Relaxed structures from a DFT study of O2 adsorbed on Ru(0001) precovered with 1.3 (Cp) per nm²

They can include metastable forms and reference structures, such as a clean host or a free molecule. Learned potentials proposed many of the starting structures, and made any amorphous part.

A slab (C10H10O2Ru100), relaxed in rev-vdW-DF2 with the first 50 atoms held:
122
Lattice="13.5531 0 0 -6.7765 11.7373 0 0 0 22.5" pbc="T T F"
Ru 0 1.565 6
Ru 2.711 1.565 6
Ru 5.421 1.565 6
Ru 8.132 1.565 6
Ru 10.842 1.565 6
Ru -1.355 3.912 6
Ru 1.355 3.912 6
Ru 4.066 3.912 6
Ru 6.777 3.912 6
Ru 9.487 3.912 6
Ru -2.711 6.26 6
Ru 0 6.26 6
Ru 2.711 6.26 6
Ru 5.421 6.26 6
Ru 8.132 6.26 6
Ru -4.066 8.607 6
Ru -1.355 8.607 6
Ru 1.355 8.607 6
Ru 4.066 8.607 6
Ru 6.776 8.607 6
Ru -5.421 10.955 6
Ru -2.711 10.955 6
Ru 0 10.955 6
Ru 2.711 10.955 6
Ru 5.421 10.955 6
Ru 1.355 0.782 8.138
Ru 4.066 0.782 8.138
Ru 6.777 0.782 8.138
Ru 9.487 0.782 8.138
Ru 12.198 0.782 8.138
Ru 0 3.13 8.138
Ru 2.711 3.13 8.138
Ru 5.421 3.13 8.138
Ru 8.132 3.13 8.138
Ru 10.843 3.13 8.138
Ru -1.355 5.477 8.138
Ru 1.355 5.477 8.138
Ru 4.066 5.477 8.138
Ru 6.777 5.477 8.138
Ru 9.487 5.477 8.138
Ru -2.711 7.825 8.138
Ru 0 7.825 8.138
Ru 2.711 7.825 8.138
Ru 5.421 7.825 8.138
Ru 8.132 7.825 8.138
Ru -4.066 10.172 8.138
Ru -1.355 10.172 8.138
Ru 1.355 10.172 8.138
Ru 4.066 10.172 8.138
Ru 6.777 10.172 8.138
Ru 1.357 8.607 10.245
Ru -2.723 10.955 10.237
Ru -0.005 1.58 10.256
Ru 2.704 1.572 10.275
Ru 5.427 1.565 10.266
Ru 8.133 1.565 10.273
Ru 10.854 1.567 10.277
Ru -1.345 3.919 10.274
Ru 1.348 3.904 10.278
Ru 4.072 3.918 10.278
Ru 6.778 3.914 10.275
Ru 9.49 3.921 10.283
Ru -2.718 6.263 10.253
Ru -0.003 6.264 10.277
Ru 2.723 6.27 10.273
Ru 5.429 6.259 10.269
Ru 8.127 6.26 10.275
Ru -4.064 8.604 10.274
Ru -1.351 8.597 10.288
Ru 4.061 8.598 10.286
Ru 6.777 8.599 10.281
Ru -5.423 10.948 10.276
Ru 5.428 10.949 10.266
Ru 0.008 10.955 10.282
Ru 2.704 10.952 10.268
Ru 1.359 0.778 12.334
Ru 9.493 0.774 12.317
Ru 8.164 3.148 12.328
Ru 10.778 3.131 12.329
Ru 2.777 3.152 12.324
Ru 5.419 3.163 12.329
Ru 4.037 5.49 12.339
Ru 6.786 5.472 12.341
Ru 9.506 5.481 12.334
Ru -2.688 7.786 12.332
Ru 5.408 7.818 12.345
Ru 8.142 7.828 12.339
Ru -4.066 10.118 12.328
Ru 4.085 10.173 12.317
Ru 4.077 0.797 12.352
Ru 6.809 0.796 12.424
Ru 12.173 0.769 12.356
Ru 1.353 5.399 12.382
Ru -1.329 5.482 12.4
Ru -0.056 7.814 12.385
Ru 2.791 7.772 12.402
Ru 6.774 10.114 12.353
Ru -1.392 10.184 12.365
Ru 1.386 10.232 12.384
Ru -0.012 3.14 12.632
O 1.372 8.601 13.54
O 0.009 4.861 13.769
C 13.407 0.054 14.382
C 1.086 0.829 14.467
C 4.554 0.862 14.476
C 12.271 0.939 14.512
C 5.996 1.162 14.525
C -1.028 10.552 14.488
C -2.345 11.151 14.452
C -0.058 11.662 14.533
C 0.687 2.236 14.601
C -0.753 2.303 14.617
H 6.584 10.719 14.632
H -3.247 10.609 14.754
H 6.389 2.097 14.926
H -0.83 9.583 14.95
H 0.944 11.549 14.945
H 1.961 0.426 14.977
H 11.322 0.633 14.953
H 3.826 1.507 14.972
H 1.329 3 15.042
H -1.315 3.125 15.063

A slab (C10H10O2Ru100), relaxed in rev-vdW-DF2 with the first 50 atoms held:
122
Lattice="13.5531 0 0 -6.7765 11.7373 0 0 0 22.5" pbc="T T F"
Ru 0 1.565 6
Ru 2.711 1.565 6
Ru 5.421 1.565 6
Ru 8.132 1.565 6
Ru 10.842 1.565 6
Ru -1.355 3.912 6
Ru 1.355 3.912 6
Ru 4.066 3.912 6
Ru 6.777 3.912 6
Ru 9.487 3.912 6
Ru -2.711 6.26 6
Ru 0 6.26 6
Ru 2.711 6.26 6
Ru 5.421 6.26 6
Ru 8.132 6.26 6
Ru -4.066 8.607 6
Ru -1.355 8.607 6
Ru 1.355 8.607 6
Ru 4.066 8.607 6
Ru 6.776 8.607 6
Ru -5.421 10.955 6
Ru -2.711 10.955 6
Ru 0 10.955 6
Ru 2.711 10.955 6
Ru 5.421 10.955 6
Ru 1.355 0.782 8.138
Ru 4.066 0.782 8.138
Ru 6.777 0.782 8.138
Ru 9.487 0.782 8.138
Ru 12.198 0.782 8.138
Ru 0 3.13 8.138
Ru 2.711 3.13 8.138
Ru 5.421 3.13 8.138
Ru 8.132 3.13 8.138
Ru 10.843 3.13 8.138
Ru -1.355 5.477 8.138
Ru 1.355 5.477 8.138
Ru 4.066 5.477 8.138
Ru 6.777 5.477 8.138
Ru 9.487 5.477 8.138
Ru -2.711 7.825 8.138
Ru 0 7.825 8.138
Ru 2.711 7.825 8.138
Ru 5.421 7.825 8.138
Ru 8.132 7.825 8.138
Ru -4.066 10.172 8.138
Ru -1.355 10.172 8.138
Ru 1.355 10.172 8.138
Ru 4.066 10.172 8.138
Ru 6.777 10.172 8.138
Ru 2.705 10.948 10.245
Ru -0.007 1.562 10.276
Ru 2.718 1.554 10.268
Ru 5.413 1.572 10.26
Ru 8.137 1.572 10.267
Ru 10.846 1.576 10.257
Ru -1.361 3.918 10.266
Ru 1.352 3.923 10.271
Ru 4.073 3.91 10.269
Ru 6.782 3.917 10.275
Ru 9.492 3.915 10.288
Ru -2.713 6.267 10.277
Ru -0.005 6.26 10.269
Ru 2.71 6.26 10.28
Ru 5.43 6.261 10.275
Ru 8.131 6.26 10.265
Ru -4.06 8.603 10.278
Ru -1.359 8.61 10.284
Ru 1.357 8.602 10.272
Ru 4.068 8.612 10.278
Ru 6.773 8.604 10.27
Ru 0.001 10.949 10.275
Ru -5.418 10.956 10.258
Ru -2.711 10.953 10.258
Ru 5.418 10.953 10.264
Ru 6.786 0.768 12.334
Ru 9.512 0.787 12.341
Ru 8.163 3.173 12.336
Ru 10.848 3.166 12.332
Ru -1.349 5.474 12.334
Ru 1.347 5.537 12.336
Ru 4.065 5.487 12.326
Ru 6.795 5.521 12.337
Ru 9.476 5.493 12.335
Ru -2.655 7.794 12.35
Ru 0.007 7.827 12.342
Ru 2.715 7.79 12.335
Ru 5.379 7.769 12.337
Ru -1.373 10.134 12.322
Ru 1.341 10.131 12.325
Ru 4.1 0.748 12.416
Ru 12.203 0.766 12.391
Ru 1.366 0.879 12.373
Ru 0.058 3.129 12.377
Ru 2.644 3.135 12.356
Ru 5.396 3.139 12.369
Ru 8.126 7.855 12.413
Ru -4.109 10.149 12.387
Ru 6.843 10.149 12.361
Ru 4.079 10.157 12.392
O 1.342 2.359 13.773
O -5.41 9.39 13.756
C 6.506 2.192 14.441
C 12.216 0.009 14.523
C 5.038 0.367 14.53
C 9.938 0.646 14.462
C 6.46 0.74 14.469
C 11.327 1.129 14.498
C 5.158 2.716 14.507
C 4.62 10.516 14.52
C 3.241 10.92 14.484
C 4.251 1.557 14.557
H 7.387 2.778 14.727
H 11.601 2.127 14.847
H 2.42 10.279 14.816
H 13.232 0.046 14.916
H 3.227 1.62 14.923
H -2.084 11.135 14.893
H 7.228 0.134 14.951
H 9.155 1.179 15.006
H 4.919 3.669 14.981
H 4.965 9.58 14.96

A slab (C10H10O2Ru100), relaxed in rev-vdW-DF2 with the first 50 atoms held:
122
Lattice="13.5531 0 0 -6.7765 11.7373 0 0 0 22.5" pbc="T T F"
Ru 0 1.565 6
Ru 2.711 1.565 6
Ru 5.421 1.565 6
Ru 8.132 1.565 6
Ru 10.842 1.565 6
Ru -1.355 3.912 6
Ru 1.355 3.912 6
Ru 4.066 3.912 6
Ru 6.777 3.912 6
Ru 9.487 3.912 6
Ru -2.711 6.26 6
Ru 0 6.26 6
Ru 2.711 6.26 6
Ru 5.421 6.26 6
Ru 8.132 6.26 6
Ru -4.066 8.607 6
Ru -1.355 8.607 6
Ru 1.355 8.607 6
Ru 4.066 8.607 6
Ru 6.776 8.607 6
Ru -5.421 10.955 6
Ru -2.711 10.955 6
Ru 0 10.955 6
Ru 2.711 10.955 6
Ru 5.421 10.955 6
Ru 1.355 0.782 8.138
Ru 4.066 0.782 8.138
Ru 6.777 0.782 8.138
Ru 9.487 0.782 8.138
Ru 12.198 0.782 8.138
Ru 0 3.13 8.138
Ru 2.711 3.13 8.138
Ru 5.421 3.13 8.138
Ru 8.132 3.13 8.138
Ru 10.843 3.13 8.138
Ru -1.355 5.477 8.138
Ru 1.355 5.477 8.138
Ru 4.066 5.477 8.138
Ru 6.777 5.477 8.138
Ru 9.487 5.477 8.138
Ru -2.711 7.825 8.138
Ru 0 7.825 8.138
Ru 2.711 7.825 8.138
Ru 5.421 7.825 8.138
Ru 8.132 7.825 8.138
Ru -4.066 10.172 8.138
Ru -1.355 10.172 8.138
Ru 1.355 10.172 8.138
Ru 4.066 10.172 8.138
Ru 6.777 10.172 8.138
Ru -0.001 6.27 10.239
Ru 0 1.555 10.26
Ru 2.715 1.564 10.267
Ru 5.42 1.561 10.282
Ru 8.132 1.561 10.281
Ru 10.836 1.565 10.267
Ru -1.359 3.916 10.28
Ru 1.358 3.913 10.281
Ru 4.068 3.914 10.283
Ru 6.775 3.904 10.268
Ru 9.484 3.915 10.282
Ru -2.708 6.26 10.274
Ru 2.706 6.258 10.273
Ru 5.42 6.256 10.259
Ru 8.134 6.255 10.257
Ru -4.067 8.607 10.287
Ru -1.345 8.607 10.273
Ru 1.343 8.606 10.273
Ru 4.066 8.607 10.288
Ru 6.776 8.601 10.284
Ru -5.419 10.954 10.271
Ru -2.712 10.96 10.271
Ru -0.001 10.96 10.265
Ru 2.709 10.961 10.27
Ru 5.418 10.956 10.27
Ru 4.088 0.772 12.34
Ru 6.777 0.788 12.34
Ru 9.464 0.773 12.34
Ru 0.002 3.103 12.33
Ru 2.77 3.133 12.334
Ru 5.418 3.104 12.335
Ru 8.14 3.104 12.333
Ru 10.784 3.137 12.334
Ru 4.019 5.462 12.329
Ru 6.775 5.465 12.349
Ru 9.534 5.46 12.331
Ru 2.715 7.85 12.323
Ru -2.713 7.85 12.324
Ru -4.024 10.179 12.322
Ru -1.36 10.187 12.334
Ru 1.36 10.184 12.332
Ru 4.023 10.184 12.32
Ru 6.775 10.161 12.309
Ru 1.368 0.765 12.41
Ru 12.187 0.765 12.402
Ru -1.339 5.472 12.381
Ru 1.343 5.471 12.379
Ru 5.401 7.833 12.418
Ru 8.154 7.829 12.411
Ru -0.001 7.87 12.401
O 0.002 5.71 13.999
O -0.005 7.181 14.234
C 0.721 0.48 14.542
C 12.795 0.507 14.537
C 1.179 1.841 14.499
C 12.389 1.885 14.488
C 0.023 2.739 14.46
C 6.747 5.908 14.472
C 5.593 6.815 14.499
C 7.94 6.759 14.49
C 7.54 8.142 14.523
C 6.059 8.175 14.526
H 2.164 2.161 14.845
H 11.411 2.241 14.82
H 8.912 6.404 14.84
H 0.037 3.721 14.939
H 4.611 6.506 14.863
H 6.728 4.949 14.996
H 8.15 8.92 14.983
H 5.488 8.987 14.978
H -5.479 11.41 14.992
H 5.41 11.462 14.992

A slab (C10H10O2Ru100), relaxed in rev-vdW-DF2 with the first 50 atoms held:
122
Lattice="13.5531 0 0 -6.7765 11.7373 0 0 0 22.5" pbc="T T F"
Ru 0 1.565 6
Ru 2.711 1.565 6
Ru 5.421 1.565 6
Ru 8.132 1.565 6
Ru 10.842 1.565 6
Ru -1.355 3.912 6
Ru 1.355 3.912 6
Ru 4.066 3.912 6
Ru 6.777 3.912 6
Ru 9.487 3.912 6
Ru -2.711 6.26 6
Ru 0 6.26 6
Ru 2.711 6.26 6
Ru 5.421 6.26 6
Ru 8.132 6.26 6
Ru -4.066 8.607 6
Ru -1.355 8.607 6
Ru 1.355 8.607 6
Ru 4.066 8.607 6
Ru 6.776 8.607 6
Ru -5.421 10.955 6
Ru -2.711 10.955 6
Ru 0 10.955 6
Ru 2.711 10.955 6
Ru 5.421 10.955 6
Ru 1.355 0.782 8.138
Ru 4.066 0.782 8.138
Ru 6.777 0.782 8.138
Ru 9.487 0.782 8.138
Ru 12.198 0.782 8.138
Ru 0 3.13 8.138
Ru 2.711 3.13 8.138
Ru 5.421 3.13 8.138
Ru 8.132 3.13 8.138
Ru 10.843 3.13 8.138
Ru -1.355 5.477 8.138
Ru 1.355 5.477 8.138
Ru 4.066 5.477 8.138
Ru 6.777 5.477 8.138
Ru 9.487 5.477 8.138
Ru -2.711 7.825 8.138
Ru 0 7.825 8.138
Ru 2.711 7.825 8.138
Ru 5.421 7.825 8.138
Ru 8.132 7.825 8.138
Ru -4.066 10.172 8.138
Ru -1.355 10.172 8.138
Ru 1.355 10.172 8.138
Ru 4.066 10.172 8.138
Ru 6.777 10.172 8.138
Ru 1.361 8.602 10.239
Ru -0.007 1.559 10.276
Ru 2.714 1.563 10.276
Ru 5.423 1.571 10.268
Ru 8.134 1.569 10.277
Ru 10.848 1.566 10.263
Ru -1.361 3.914 10.269
Ru 1.362 3.904 10.278
Ru 4.068 3.918 10.265
Ru 6.774 3.916 10.288
Ru 9.486 3.924 10.268
Ru -2.714 6.256 10.263
Ru -0.002 6.266 10.29
Ru 2.721 6.275 10.28
Ru 5.426 6.258 10.272
Ru 8.127 6.261 10.281
Ru -4.066 8.603 10.273
Ru -1.355 8.598 10.282
Ru 4.056 8.595 10.301
Ru 6.781 8.605 10.272
Ru -5.418 10.948 10.268
Ru 2.711 10.948 10.278
Ru 5.426 10.945 10.265
Ru -2.723 10.962 10.255
Ru 0.003 10.959 10.272
Ru 1.337 0.807 12.313
Ru 6.79 0.799 12.32
Ru 9.463 0.765 12.343
Ru 2.77 3.124 12.33
Ru 5.418 3.157 12.335
Ru 8.101 3.165 12.332
Ru 4.045 5.489 12.339
Ru 6.789 5.474 12.342
Ru 9.488 5.505 12.334
Ru -2.689 7.758 12.329
Ru 5.418 7.825 12.348
Ru 8.108 7.81 12.336
Ru 6.787 10.138 12.327
Ru -1.38 10.182 12.327
Ru 4.13 10.158 12.331
Ru 4.062 0.794 12.414
Ru 12.208 0.79 12.391
Ru 10.81 3.118 12.407
Ru 0.036 3.178 12.364
Ru 1.342 5.397 12.39
Ru -1.306 5.494 12.412
Ru -0.047 7.817 12.391
Ru 2.778 7.782 12.412
Ru -4.078 10.171 12.409
Ru 1.352 10.226 12.37
O 1.356 8.628 13.562
O 0.005 4.692 13.758
C 4.954 0.052 14.498
C 10.987 0.337 14.479
C 9.677 0.977 14.478
C 12.01 1.35 14.528
C 9.92 2.421 14.515
C 11.33 2.66 14.547
C -2.996 9.762 14.501
C -1.65 10.335 14.459
C 3.553 0.363 14.555
C -3.961 10.82 14.557
H 5.738 0.737 14.83
H 9.169 3.144 14.844
H -3.195 8.737 14.82
H 4.366 11.036 14.789
H -1.752 3.564 14.936
H -0.797 9.839 14.93
H 8.813 0.518 14.963
H -0.567 1.194 14.988
H 3.156 1.275 15.001
H -4.952 10.707 14.996
